Relaxed point defects in KGaTe2 (I4/mcm)

Each is one defect in a periodic cell, named by the atoms that it adds and removes. Nearby atoms may have rearranged, and its site needn't be the most stable one. Unless it was free, the lattice is the bulk crystal's, which may come from another functional.

One Ga vacancy (Ga11K12Te24, charge -3), relaxed in r2SCAN+rVV10:
47
Lattice="4.2586 4.2586 10.4215 -4.2586 -4.2586 10.4215 8.5171 -8.5171 0" pbc="T T T"
K 8.507 -8.272 1.731
K 4.515 -4.265 1.735
Te 5.66 -7.122 3.515
Te 2.845 -1.396 3.462
K 8.513 -8.491 5.22
K 4.285 -4.255 5.209
Ga 4.264 0.003 5.225
Ga 4.259 -8.515 5.288
Te 7.127 -5.627 6.866
Te 1.413 -2.847 6.925
Te 5.679 -9.956 6.968
Te 2.835 -7.078 6.967
Te 5.674 -1.415 6.983
Te 2.849 1.419 6.979
Ga 8.525 -4.249 8.622
K 8.493 -8.459 8.671
Ga 0.002 -4.255 8.676
K 4.321 -4.279 8.67
Ga 4.255 -0.002 8.718
Ga 4.257 -8.517 8.873
Te 5.784 -6.997 10.247
Te 2.737 -10.031 10.26
Te 1.425 -5.68 10.386
Te 9.93 -5.68 10.437
Te -1.42 -2.831 10.387
Te 7.106 -2.831 10.436
Te 2.822 -1.414 10.486
Te 5.69 1.422 10.469
Ga -0.004 -4.261 12.129
K 8.256 -8.502 12.158
K 4.275 -4.505 12.153
Ga 8.511 -4.262 12.178
Ga 4.264 0.006 12.171
Te 1.407 -2.853 13.872
Te 5.685 -1.436 13.888
Te 2.833 1.44 13.886
Te 5.803 -10.082 14.043
Te 2.714 -6.949 14.045
Te 7.107 -5.655 13.951
Ga 4.26 -8.514 15.412
K 8.499 -8.528 15.632
K 4.255 -4.271 15.64
Ga 4.255 -0.002 15.605
Te 5.656 -7.128 17.279
Te 2.841 -1.406 17.355
K 8.449 -8.488 19.091
K 4.287 -4.322 19.089

One Ga vacancy (Ga11K12Te24, charge -2, atomic moments summing to 0.6 μB), relaxed in r2SCAN+rVV10:
47
Lattice="4.2586 4.2586 10.4215 -4.2586 -4.2586 10.4215 8.5171 -8.5171 0" pbc="T T T"
K 8.515 -8.332 1.735
K 4.475 -4.261 1.735
Te 2.859 -1.412 3.446
Te 5.67 -7.116 3.521
K 8.504 -8.513 5.22
K 4.279 -4.269 5.212
Ga 4.26 -8.514 5.282
Te 1.414 -2.851 6.914
Te 5.677 -1.412 6.941
Te 2.84 1.415 6.942
Te 5.684 -9.95 6.97
Te 2.838 -7.076 6.971
Te 7.125 -5.641 6.957
K 8.532 -8.484 8.67
Ga 0.001 -4.254 8.666
Ga 8.519 -4.255 8.698
K 4.289 -4.225 8.674
Ga 4.255 -0.003 8.693
Ga 4.261 -8.513 8.814
Te 2.74 -10.047 10.225
Te 5.773 -6.985 10.226
Te 1.426 -5.68 10.38
Te -1.428 -2.828 10.377
Te 5.689 1.412 10.445
Te 9.927 -5.693 10.469
Te 7.103 -2.823 10.467
Te 2.83 -1.413 10.46
Ga -0.008 -4.26 12.114
K 8.289 -8.501 12.153
K 4.267 -4.445 12.152
Ga 8.51 -4.262 12.202
Ga 4.26 0.007 12.158
Te 1.402 -2.849 13.853
Te 5.685 -1.43 13.874
Te 2.83 1.437 13.876
Te 5.753 -10.044 14.034
Te 2.773 -6.979 14.033
Te 7.098 -5.658 13.958
Ga 4.258 -8.517 15.492
K 8.509 -8.504 15.632
Ga 0.003 -4.254 15.618
K 4.266 -4.247 15.639
Ga 4.255 0 15.595
Te 2.849 -1.41 17.344
Te 5.661 -7.122 17.386
K 4.239 -4.284 19.092
K -0.032 -0.034 19.097

One interstitial Te atom (Ga12K12Te25, charge -2), loosely relaxed in r2SCAN+rVV10:
49
Lattice="4.2586 4.2586 10.4215 -4.2586 -4.2586 10.4215 8.5171 -8.5171 0" pbc="T T T"
K 8.336 -8.69 1.618
K 4.402 -4.309 1.739
Te 5.794 -7.085 3.47
Te 2.99 -1.574 3.491
Ga 4.345 -8.48 5.226
K 4.273 -4.372 5.264
K -0.15 -0.204 5.302
Ga 4.351 -0.065 5.258
Ga 8.238 -3.944 5.394
Te 5.65 -10.071 6.921
Te 2.884 -7.115 6.938
Te 1.468 -2.904 6.851
Te 7.128 -5.713 6.973
Te 5.738 -1.477 7.039
Te 2.848 1.286 7.023
Ga 0.054 -4.335 8.624
Ga 4.275 -8.617 8.687
K 4.304 -4.262 8.685
Ga 8.497 -4.281 8.732
K 0.013 -0.166 8.688
Ga 4.295 -0.084 8.775
Te 2.8 -10.119 10.24
Te 5.773 -7.091 10.166
Te 1.548 -5.81 10.296
Te 9.878 -5.783 10.434
Te -1.377 -3.013 10.412
Te 7.095 -2.851 10.498
Te 2.827 -1.514 10.514
Te 5.71 1.371 10.529
Ga 3.472 -7.815 11.75
Ga 0.119 -4.397 12.116
K 4.328 -4.441 12.182
Ga 8.582 -4.248 12.186
K -0.103 -0.157 12.153
Ga 4.271 -0.083 12.184
Te 5.296 -8.774 13.671
Te 7.201 -5.621 13.937
Te 1.542 -2.961 13.872
Te -2.319 -2.774 13.868
Te 5.733 -1.494 13.886
Te 2.79 1.298 13.899
Te 2.484 -6.72 14.331
K -0.175 -0.216 15.582
Ga 4.279 -0.087 15.606
K 4.366 -4.241 15.691
Te 2.834 -1.484 17.304
Te 5.664 -7.083 17.493
K 4.247 -4.29 19.125
K 0.025 -0.143 19.075

One interstitial Te atom (Ga12K12Te25, charge -1, atomic moments summing to 0.6 μB), loosely relaxed in r2SCAN+rVV10:
49
Lattice="4.2586 4.2586 10.4215 -4.2586 -4.2586 10.4215 8.5171 -8.5171 0" pbc="T T T"
K -0.224 -0.227 1.606
K 4.321 -4.331 1.723
Te 5.784 -7.091 3.463
Te 2.978 -1.6 3.497
Ga 4.32 -8.469 5.215
K 4.281 -4.359 5.247
Ga 4.351 -0.081 5.246
K -0.215 -0.244 5.333
Ga 8.221 -3.92 5.373
Te 2.838 -7.09 6.907
Te 1.458 -2.918 6.881
Te 5.595 -10.036 6.962
Te 7.106 -5.699 6.957
Te 5.755 -1.494 7.021
Te 2.868 1.271 6.996
Ga 0.062 -4.339 8.648
Ga 4.218 -8.543 8.665
K 4.274 -4.255 8.673
Ga 8.474 -4.266 8.716
K -0.003 -0.151 8.695
Ga 4.303 -0.078 8.748
Te 5.704 -7.05 10.226
Te 2.804 -10.012 10.343
Te 1.536 -5.79 10.36
Te 9.857 -5.772 10.4
Te -1.37 -3.011 10.416
Te 7.087 -2.832 10.468
Te 2.853 -1.502 10.479
Te 5.712 1.355 10.496
Ga 3.722 -7.982 11.882
Ga 0.101 -4.384 12.143
K -0.028 -0.143 12.139
K 4.325 -4.335 12.164
Ga 8.569 -4.228 12.16
Ga 4.287 -0.089 12.182
Te 5.468 -8.828 13.768
Te 7.199 -5.607 13.912
Te -2.371 -2.899 13.882
Te 1.527 -2.95 13.887
Te 5.736 -1.501 13.894
Te 2.802 1.284 13.903
Te 2.524 -6.8 14.078
K -0.084 -0.178 15.622
Ga 4.285 -0.101 15.618
K 4.325 -4.274 15.659
Te 2.855 -1.489 17.34
Te 5.656 -7.063 17.493
K 4.259 -4.267 19.12
K 0.005 -0.118 19.09

One interstitial Te atom (Ga12K12Te25, charge -3, atomic moments summing to 0.6 μB), loosely relaxed in r2SCAN+rVV10:
49
Lattice="4.2586 4.2586 10.4215 -4.2586 -4.2586 10.4215 8.5171 -8.5171 0" pbc="T T T"
K -0.168 -0.176 1.612
K 4.405 -4.276 1.739
Te 5.819 -7.056 3.464
Te 2.905 -1.635 3.534
Ga 4.343 -8.474 5.213
K 4.263 -4.361 5.27
K -0.14 -0.225 5.307
Ga 8.234 -3.935 5.366
Te 5.652 -10.075 6.92
Te 7.128 -5.71 6.948
Te 1.471 -2.909 6.875
Te 2.881 -7.115 6.95
Te 5.729 -1.476 7.067
Te 2.845 1.284 7.053
Ga 0.045 -4.344 8.622
Ga 4.283 -8.618 8.687
K 4.302 -4.264 8.685
Ga 8.489 -4.279 8.721
K 0.02 -0.175 8.69
Ga 4.293 -0.081 8.785
Te 2.798 -10.128 10.223
Te 5.793 -7.084 10.152
Te 1.546 -5.816 10.258
Te 9.874 -5.773 10.434
Te -1.381 -3.007 10.373
Te 7.094 -2.85 10.494
Te 2.835 -1.523 10.52
Te 5.713 1.375 10.527
Ga 3.468 -7.804 11.728
K -0.097 -0.182 12.146
Ga 0.122 -4.382 12.177
K 4.296 -4.436 12.179
Ga 8.584 -4.237 12.204
Ga 4.277 -0.081 12.189
Te 5.298 -8.799 13.654
Te 7.197 -5.648 13.928
Te 1.609 -2.867 13.921
Te -2.31 -2.811 13.877
Te 5.75 -1.497 13.883
Te 2.787 1.307 13.896
Te 2.469 -6.7 14.324
Ga 0.095 -4.324 15.642
K -0.177 -0.232 15.587
Ga 4.28 -0.091 15.613
K 4.364 -4.235 15.693
Te 2.832 -1.502 17.312
Te 5.658 -7.081 17.475
K 4.244 -4.292 19.125
K 0.033 -0.142 19.071

One interstitial K atom (Ga12K13Te24, charge +1), loosely relaxed in r2SCAN+rVV10:
49
Lattice="4.2586 4.2586 10.4215 -4.2586 -4.2586 10.4215 8.5171 -8.5171 0" pbc="T T T"
K 4.285 -4.239 1.763
Te 5.75 -7.167 3.406
Te 2.844 -1.325 3.398
Ga 4.33 -8.526 5.222
K 4.3 -4.265 5.168
K 0.033 0.021 5.232
Ga 0.204 -4.52 5.304
Te 7.006 -5.57 6.907
Te 1.592 -2.928 6.858
Te 5.677 -1.385 6.949
Te 5.734 -9.946 6.979
Te 2.911 -7.117 6.967
Te 2.862 1.454 6.961
Ga 0.315 -4.43 8.597
Ga 8.308 -4.076 8.633
K 0.051 0.013 8.578
Ga 4.316 -8.524 8.725
K 4.296 -4.24 8.701
Ga 4.266 0.014 8.705
Te 9.598 -5.71 10.201
Te -0.979 -2.798 10.157
Te 5.725 -7.101 10.449
Te 2.871 -1.406 10.444
Te 2.94 -9.928 10.537
Te 1.593 -5.794 10.458
Te 7.004 -2.71 10.474
Te 5.659 1.413 10.501
Ga 0.172 -4.267 12.089
Ga 8.423 -4.235 12.112
K 5.29 -11.713 12.163
K 4.301 -4.259 12.175
Ga 4.323 -0.148 12.239
K 0.034 0.009 12.176
K 3.373 3.282 12.169
Ga 4.273 -8.342 12.263
Te 2.749 -6.929 13.904
Te 7.157 -5.664 13.919
Te 1.44 -2.827 13.889
Te 5.835 -1.568 13.888
Te 5.743 -9.506 14.195
Te 2.844 1.031 14.15
Ga 0.014 -4.22 15.624
K 4.295 -4.244 15.657
Ga 4.107 -8.228 15.76
K 0.053 0.014 15.778
Te 5.628 -6.954 17.483
Te 2.965 -1.539 17.468
K 0.032 0.014 19.13
K 4.286 -4.252 19.183

One interstitial Ga atom (Ga13K12Te24, charge +3), loosely relaxed in r2SCAN+rVV10:
49
Lattice="4.2586 4.2586 10.4215 -4.2586 -4.2586 10.4215 8.5171 -8.5171 0" pbc="T T T"
K 8.287 -8.57 1.717
K 4.205 -4.389 1.73
Te 2.793 -1.311 3.422
Te 5.622 -7.114 3.496
K 4.195 -4.357 5.248
K 8.365 -8.481 5.266
Ga 4.293 -0.064 5.33
Ga 8.182 -3.986 5.512
Te 2.826 1.394 6.921
Te 5.66 -9.966 6.971
Te 2.807 -7.109 6.977
Te 1.396 -2.852 6.957
Te 5.681 -1.491 6.965
Te 7.016 -5.676 7.055
Ga 0.196 -4.498 8.562
Ga 4.239 -8.547 8.668
K 4.266 -4.204 8.7
K 0.008 -0.047 8.707
Ga 4.231 -0.033 8.72
Ga 8.474 -4.25 8.778
Te 1.629 -5.957 10.257
Te 2.831 -9.971 10.414
Te 5.673 -7.133 10.399
Te 9.901 -5.691 10.433
Te 5.632 1.391 10.442
Te -1.362 -2.946 10.485
Te 7.041 -2.831 10.466
Te 2.806 -1.427 10.453
Ga 0.301 -4.637 11.954
Ga 4.184 -8.475 12.052
K 8.519 -8.328 12.143
K 4.338 -4.27 12.146
Ga 8.466 -4.274 12.187
Ga 4.209 -0.001 12.191
Ga -1.372 -2.935 13.144
Te 1.276 -2.854 13.817
Te 2.772 -7.086 13.871
Te 7.047 -5.671 13.933
Te 5.619 -1.426 13.931
Te 2.795 1.429 13.93
Te 5.483 -9.766 14.011
Ga 4.196 -0.002 15.644
K 8.461 -8.418 15.687
Ga 8.494 -4.285 15.652
K 4.286 -4.242 15.671
Te 2.788 -1.439 17.399
Te 5.637 -7.082 17.453
K 4.159 -4.34 19.118
K -0.016 -0.04 19.132

One interstitial Ga atom (Ga13K12Te24, charge +1), relaxed in r2SCAN+rVV10:
49
Lattice="4.2586 4.2586 10.4215 -4.2586 -4.2586 10.4215 8.5171 -8.5171 0" pbc="T T T"
K 8.398 -8.599 1.706
K 4.266 -4.319 1.708
Te 2.849 -1.425 3.405
Te 5.688 -7.134 3.491
Ga 4.284 -8.549 5.24
K 8.439 -8.505 5.238
K 4.23 -4.37 5.203
Ga 4.273 -0.052 5.231
Ga 8.172 -3.934 5.46
Te 1.47 -2.892 6.816
Te 5.67 -1.444 6.941
Te 2.821 1.399 6.9
Te 5.692 -9.981 6.994
Te 2.858 -7.143 6.967
Te 6.994 -5.625 7.084
Ga 0.143 -4.428 8.504
Ga 4.264 -8.558 8.723
K 4.261 -4.196 8.682
K 0.01 -0.047 8.674
Ga 4.223 -0.016 8.673
Ga 8.456 -4.216 8.776
Te 1.624 -5.912 10.196
Te -1.272 -3.039 10.29
Te 9.902 -5.682 10.42
Te 2.804 -1.419 10.412
Te 5.648 1.399 10.394
Te 2.887 -9.962 10.503
Te 5.672 -7.153 10.477
Te 7.049 -2.808 10.509
Ga 0.26 -4.599 11.935
K 8.524 -8.418 12.139
K 4.283 -4.289 12.132
Ga 4.247 -0.019 12.133
Ga 4.156 -8.422 12.225
Ga 8.5 -4.264 12.187
Ga -1.498 -2.846 13.074
Te 1.337 -2.878 13.807
Te 5.684 -1.467 13.826
Te 2.66 -6.941 13.89
Te 7.108 -5.687 13.929
Te 2.823 1.393 13.872
Te 5.381 -9.632 14.263
K 4.315 -4.252 15.623
Ga 4.271 -0.05 15.552
K 8.5 -8.46 15.667
Te 2.859 -1.499 17.249
Te 5.601 -7.012 17.503
K 4.183 -4.299 19.107
K 0.003 -0.048 19.089

One interstitial Ga atom (Ga13K12Te24, charge +2, atomic moments summing to 0.7 μB), relaxed in r2SCAN+rVV10:
49
Lattice="4.2586 4.2586 10.4215 -4.2586 -4.2586 10.4215 8.5171 -8.5171 0" pbc="T T T"
K 8.34 -8.582 1.702
K 4.243 -4.345 1.709
Te 2.821 -1.351 3.416
Te 5.659 -7.122 3.484
K 8.405 -8.497 5.245
K 4.216 -4.361 5.219
Ga 4.287 -0.047 5.283
Ga 8.205 -3.99 5.459
Te 1.439 -2.868 6.878
Te 5.684 -1.46 6.946
Te 2.822 1.403 6.908
Te 5.681 -9.975 6.968
Te 2.834 -7.125 6.966
Te 7.015 -5.652 7.054
Ga 0.15 -4.429 8.547
Ga 4.257 -8.556 8.68
K 4.278 -4.194 8.679
K 0.016 -0.054 8.683
Ga 4.234 -0.019 8.687
Ga 8.47 -4.232 8.764
Te 1.641 -5.93 10.193
Te 2.853 -9.961 10.441
Te 5.672 -7.142 10.423
Te 9.904 -5.686 10.416
Te -1.309 -2.987 10.409
Te 2.812 -1.418 10.424
Te 5.651 1.401 10.407
Te 7.053 -2.817 10.477
Ga 0.311 -4.627 11.937
Ga 4.16 -8.438 12.117
K 8.528 -8.367 12.13
K 4.316 -4.279 12.13
Ga 8.488 -4.268 12.179
Ga 4.239 -0.005 12.151
Ga -1.401 -2.902 13.128
Te 1.313 -2.856 13.815
Te 2.723 -7.01 13.878
Te 7.082 -5.678 13.923
Te 5.663 -1.444 13.867
Te 2.818 1.41 13.893
Te 5.442 -9.7 14.098
K 4.31 -4.243 15.639
Ga 4.244 -0.026 15.592
K 8.492 -8.441 15.669
Ga 8.52 -4.283 15.65
Te 2.835 -1.467 17.316
Te 5.623 -7.054 17.455
K 4.182 -4.322 19.1
K 0.008 -0.041 19.104

Te in place of one K atom (Ga12K11Te25, charge +1), relaxed in r2SCAN+rVV10:
48
Lattice="4.2586 4.2586 10.4215 -4.2586 -4.2586 10.4215 8.5171 -8.5171 0" pbc="T T T"
K 4.244 -4.254 1.631
Te 8.477 -8.444 2.823
Te 5.718 -7.23 3.287
Te 2.769 -1.267 3.355
Ga 8.383 -4.3 5.147
K 4.263 -4.244 5.14
Ga 0.12 -4.23 5.185
K 0.059 -0.051 5.898
Te 2.882 -7.1 6.784
Te 5.641 -1.429 6.823
Te 7.01 -5.692 6.902
Te 1.533 -2.878 6.946
Te 5.656 -10.014 6.978
Te 2.883 1.503 7.013
Ga 4.211 -8.49 8.61
K 4.257 -4.28 8.649
Ga 8.501 -4.316 8.609
Ga 4.31 -0.033 8.647
Ga 0.03 -4.22 8.663
K -0.001 -0.017 8.899
Te 2.741 -9.875 10.3
Te 9.907 -5.752 10.339
Te 7.089 -2.868 10.333
Te 5.774 1.363 10.328
Te 5.63 -7.099 10.368
Te 1.427 -5.663 10.396
Te -1.38 -2.771 10.373
Te 2.901 -1.421 10.413
Ga 4.117 -8.473 12.017
Ga 8.456 -4.378 12.012
Ga 0.04 -4.16 12.072
K 4.276 -4.248 12.118
Ga 4.391 -0.014 12.066
K 0.028 0.005 12.194
Te 5.54 -9.99 13.719
Te 2.77 -7.08 13.826
Te 2.966 1.479 13.776
Te 7.116 -5.73 13.856
Te 1.41 -2.795 13.877
Te 5.743 -1.435 13.855
Ga 8.588 -4.373 15.591
K 4.25 -4.263 15.564
Ga -0.055 -4.149 15.624
K 0.019 -0.01 15.755
Te 5.631 -7.191 17.25
Te 2.894 -1.344 17.31
K 4.263 -4.255 18.972
K 0.01 0.003 19.581

Te in place of one K atom (Ga12K11Te25, charge +3), relaxed in r2SCAN+rVV10:
48
Lattice="4.2586 4.2586 10.4215 -4.2586 -4.2586 10.4215 8.5171 -8.5171 0" pbc="T T T"
K 4.354 -4.169 1.725
Te 5.841 -7.341 3.295
Te 2.836 -1.364 3.478
K 0.086 0.019 5.221
Ga 0.366 -4.369 5.327
K 4.392 -4.125 5.263
Te 2.992 -7.07 6.815
Te 5.732 -10.001 6.919
Te 7.182 -5.62 7.048
Te 1.542 -2.791 6.979
Te 2.758 1.499 6.978
Te 5.664 -1.264 7.054
Ga 4.314 -8.528 8.636
Ga 8.439 -3.933 8.589
K 4.276 -4.271 8.712
Ga -0.013 -4.172 8.684
K -0.071 -0.091 8.673
Ga 4.094 0.062 8.711
Te 2.86 -9.905 10.383
Te 5.677 -7.109 10.417
Te 9.793 -5.703 10.409
Te 1.381 -5.645 10.388
Te -1.52 -2.855 10.404
Te 7.041 -2.7 10.434
Te 2.773 -1.446 10.45
Te 5.463 1.543 10.573
Ga 8.3 -4.255 12.133
Ga -0.054 -4.214 12.122
K 8.37 -8.619 12.159
Ga 4.265 -8.547 12.161
K 4.177 -4.342 12.156
Ga 4.295 -0.259 12.176
Te 3.535 3.435 12.193
Te 5.615 -10.027 13.885
Te 2.844 -7.116 13.911
Te 7.055 -5.712 13.883
Te 1.379 -2.819 13.877
Te 5.844 -1.497 13.88
Te 2.829 1.266 13.911
K 8.392 -8.57 15.645
Ga 4.309 -8.53 15.619
Ga 8.585 -4.393 15.592
K 4.21 -4.235 15.599
Ga -0.038 -4.172 15.671
Te 5.7 -6.986 17.317
Te 2.888 -1.311 17.265
K 4.37 -4.116 19.041
K 8.503 -8.417 19.121

Te in place of one K atom (Ga12K11Te25, charge -1, atomic moments summing to 1.2 μB), relaxed in r2SCAN+rVV10:
48
Lattice="4.2586 4.2586 10.4215 -4.2586 -4.2586 10.4215 8.5171 -8.5171 0" pbc="T T T"
K 4.238 -4.257 1.73
Te 0.083 -0.021 1.881
Te 2.804 -1.384 3.389
Te 5.541 -7.066 3.53
K 8.4 -8.477 5.142
K 4.195 -4.264 5.185
Ga 4.239 -0.036 5.166
Te 1.412 -2.847 6.844
Te 7.082 -5.663 6.945
Te 5.675 -1.501 6.869
Te 2.865 1.393 6.937
Te 5.616 -9.918 6.96
Te 2.755 -7.062 6.995
Ga 0.059 -4.226 8.645
Ga 4.288 -0.09 8.634
K 0.029 0.03 8.628
Ga 4.187 -8.513 8.702
K 4.246 -4.26 8.667
Ga 8.492 -4.286 8.714
Te -1.333 -2.76 10.325
Te 5.711 1.293 10.337
Te 2.798 -9.912 10.45
Te 5.639 -7.105 10.413
Te 1.419 -5.692 10.401
Te 9.897 -5.702 10.444
Te 7.057 -2.861 10.436
Te 2.838 -1.444 10.392
K 4.233 -4.291 12.148
Ga -0.023 -4.222 12.09
Ga 4.264 -0.015 12.114
Ga 4.248 -8.527 12.17
K 8.514 -8.508 12.157
Ga 8.496 -4.269 12.189
Te 5.719 -9.867 13.923
Te 2.817 -7.088 13.894
Te 7.062 -5.683 13.919
Te 1.402 -2.862 13.871
Te 5.658 -1.468 13.861
Te 2.799 1.348 13.861
Ga 4.254 -8.496 15.642
K 4.23 -4.259 15.631
Ga 4.218 -0.053 15.589
Ga 8.423 -4.224 15.667
K 0.013 -0.005 15.711
Te 5.666 -7.127 17.412
Te 2.847 -1.416 17.396
K 4.25 -4.328 19.105
K 0.042 -0.024 19.35

Te in place of one K atom (Ga12K11Te25, charge -3), relaxed in r2SCAN+rVV10:
48
Lattice="4.2586 4.2586 10.4215 -4.2586 -4.2586 10.4215 8.5171 -8.5171 0" pbc="T T T"
K 4.193 -4.214 1.756
Te 0.038 -0.163 1.773
Te 2.362 -1.192 3.173
Te 5.559 -7.016 3.524
K 8.396 -8.404 5.076
Ga 4.275 -0.426 5.077
Ga 4.176 -8.437 5.221
K 4.193 -4.145 5.185
Te 1.387 -2.883 6.84
Te 5.613 -9.88 6.947
Te 7.056 -5.654 6.877
Te 2.946 1.28 6.892
Te 2.758 -7.029 6.974
Te 5.865 -1.662 7.108
Ga 4.35 -0.154 8.602
K 0.106 0.079 8.593
Ga 4.181 -8.475 8.696
K 4.198 -4.268 8.701
Ga 8.427 -4.3 8.707
Ga 0.056 -4.22 8.678
Te -1.34 -2.672 10.271
Te 5.756 1.233 10.309
Te 2.83 -9.9 10.441
Te 5.647 -7.081 10.414
Te 9.922 -5.64 10.403
Te 7.04 -2.842 10.447
Te 2.87 -1.424 10.411
Te 1.37 -5.655 10.479
Ga -0.136 -4.114 12.136
Ga 4.314 0.002 12.146
Ga 4.271 -8.532 12.176
K 4.215 -4.239 12.167
Ga 8.511 -4.233 12.167
K 0.074 0.043 12.165
Te 1.393 -2.836 13.842
Te 5.728 -9.834 13.943
Te 2.814 -7.07 13.877
Te 7.085 -5.67 13.927
Te 5.678 -1.512 13.899
Te 2.876 1.37 13.939
Ga 4.279 -8.452 15.631
Ga 4.145 -0.156 15.633
K 4.163 -4.272 15.658
K 0.06 -0.069 15.732
Te 5.68 -7.131 17.436
Te 2.83 -1.501 17.521
K 4.319 -4.325 19.141
K 0.057 -0.078 19.329

Te in place of one K atom (Ga12K11Te25, charge +2, atomic moments summing to 0.6 μB), relaxed in r2SCAN+rVV10:
48
Lattice="4.2586 4.2586 10.4215 -4.2586 -4.2586 10.4215 8.5171 -8.5171 0" pbc="T T T"
K 4.257 -4.258 1.626
Te 8.496 -8.491 2.563
Te 5.776 -7.291 3.32
Te 2.742 -1.228 3.354
Ga 8.335 -4.301 5.188
Ga 0.163 -4.222 5.207
K 4.259 -4.244 5.175
K 0.024 -0.011 5.747
Te 2.898 -7.108 6.801
Te 5.628 -1.412 6.815
Te 5.679 -10.027 7.001
Te 6.999 -5.702 6.956
Te 1.517 -2.83 6.971
Te 2.851 1.508 7.016
Ga 4.225 -8.504 8.628
Ga 8.518 -4.321 8.635
Ga 4.3 -0.017 8.644
K 4.257 -4.26 8.67
Ga 0.011 -4.205 8.667
K 0.001 -0.015 8.845
Te 2.741 -9.903 10.301
Te 5.786 1.386 10.309
Te 5.615 -7.111 10.407
Te 9.939 -5.769 10.355
Te 1.409 -5.642 10.406
Te 7.118 -2.886 10.38
Te -1.419 -2.761 10.381
Te 2.913 -1.405 10.43
Ga 4.083 -8.491 12.032
Ga 8.473 -4.422 12.038
K 4.273 -4.254 12.139
Ga 0.041 -4.119 12.068
Ga 4.44 -0.011 12.051
K 0.008 0.001 12.181
Te 5.48 -10.056 13.758
Te 2.75 -7.088 13.843
Te 3.023 1.526 13.774
Te 7.112 -5.745 13.877
Te 1.408 -2.773 13.882
Te 5.769 -1.422 13.861
Ga 8.58 -4.415 15.63
K 4.254 -4.26 15.569
Ga -0.054 -4.107 15.638
K 0.014 -0.008 15.753
Te 5.627 -7.206 17.256
Te 2.899 -1.327 17.296
K 4.267 -4.26 18.971
K 0.005 -0.002 19.462

Te in place of one K atom (Ga12K11Te25, charge -2, atomic moments summing to 0.6 μB), relaxed in r2SCAN+rVV10:
48
Lattice="4.2586 4.2586 10.4215 -4.2586 -4.2586 10.4215 8.5171 -8.5171 0" pbc="T T T"
K 4.221 -4.23 1.727
Te 0.293 -0.009 1.865
Te 2.566 -1.266 3.231
Te 5.591 -7.075 3.507
K 8.375 -8.466 5.116
Ga 4.2 -0.121 5.108
Ga 4.189 -8.466 5.235
K 4.216 -4.277 5.168
Te 1.442 -2.865 6.77
Te 7.09 -5.616 6.934
Te 5.699 -1.538 6.892
Te 2.865 1.355 6.923
Te 5.614 -9.91 6.969
Te 2.776 -7.061 7.002
K 8.554 -8.472 8.605
Ga 0.117 -4.217 8.61
Ga 4.291 -0.131 8.61
Ga 4.186 -8.521 8.734
K 4.257 -4.257 8.671
Ga 8.476 -4.282 8.741
Te -1.321 -2.76 10.229
Te 5.691 1.268 10.306
Te 1.444 -5.697 10.384
Te 9.881 -5.717 10.441
Te 2.823 -1.449 10.384
Te 2.825 -9.937 10.495
Te 5.64 -7.129 10.452
Te 7.053 -2.847 10.462
Ga -0.033 -4.186 12.038
Ga 4.234 0.005 12.112
K 8.475 -8.552 12.166
Ga 4.248 -8.546 12.239
K 4.221 -4.282 12.152
Ga 8.505 -4.276 12.185
Te 1.388 -2.864 13.844
Te 5.656 -1.482 13.836
Te 2.797 -7.049 13.912
Te 7.076 -5.686 13.933
Te 2.771 1.309 13.908
Te 5.683 -9.843 14.036
K 4.222 -4.246 15.642
Ga 4.195 -0.107 15.58
Ga 4.303 -8.379 15.69
K 0.005 -0.023 15.744
Te 2.859 -1.452 17.423
Te 5.686 -7.056 17.519
K 4.247 -4.31 19.128
K 0.029 -0.068 19.383

Te in place of one Ga atom (Ga11K12Te25, charge +3), relaxed in r2SCAN+rVV10:
48
Lattice="4.2586 4.2586 10.4215 -4.2586 -4.2586 10.4215 8.5171 -8.5171 0" pbc="T T T"
K 4.243 -4.243 1.739
K 8.519 -8.468 1.781
Te 2.836 -1.441 3.44
Te 5.651 -7.085 3.463
K 8.327 -8.689 5.242
K 4.178 -4.314 5.196
Ga 8.623 -4.243 5.417
Te 2.671 1.572 6.594
Te 2.736 -7.049 6.81
Te 5.68 -1.45 6.818
Te 5.614 -9.948 6.915
Te 1.366 -2.848 6.901
Te 6.993 -5.73 7.264
Ga 4.215 -8.4 8.454
K 4.069 -4.169 8.61
K 0.156 -0.064 8.65
Ga -0.025 -4.248 8.658
Ga 8.498 -4.225 8.834
Ga 4.765 -0.526 9.051
Te 5.815 -6.853 9.914
Te 2.872 -9.793 10.304
Te 1.407 -5.688 10.395
Te -1.453 -2.805 10.421
Te 5.689 1.416 10.435
Te 9.944 -5.659 10.486
Te 7.06 -2.75 10.458
Te 2.836 -1.451 10.46
Te 4.533 -8.493 12.077
Ga -0.025 -4.271 12.115
K 4.25 -4.266 12.115
K 8.483 -8.508 12.155
Ga 8.491 -4.242 12.18
Ga 4.24 0.023 12.207
Te 7.035 -5.69 13.84
Te 1.416 -2.868 13.835
Te 5.65 -1.432 13.872
Te 2.8 1.436 13.859
Te 2.918 -7.211 14.016
Te 5.882 -10.231 14.597
Ga -0.036 -4.241 15.548
Ga 8.469 -4.265 15.577
K 4.248 -4.198 15.598
Ga 4.214 -0.011 15.597
K 0.135 0.117 15.628
Te 2.809 -1.401 17.356
Te 5.664 -7.065 17.544
K 4.221 -4.144 19.061
K 0.008 -0.089 19.09
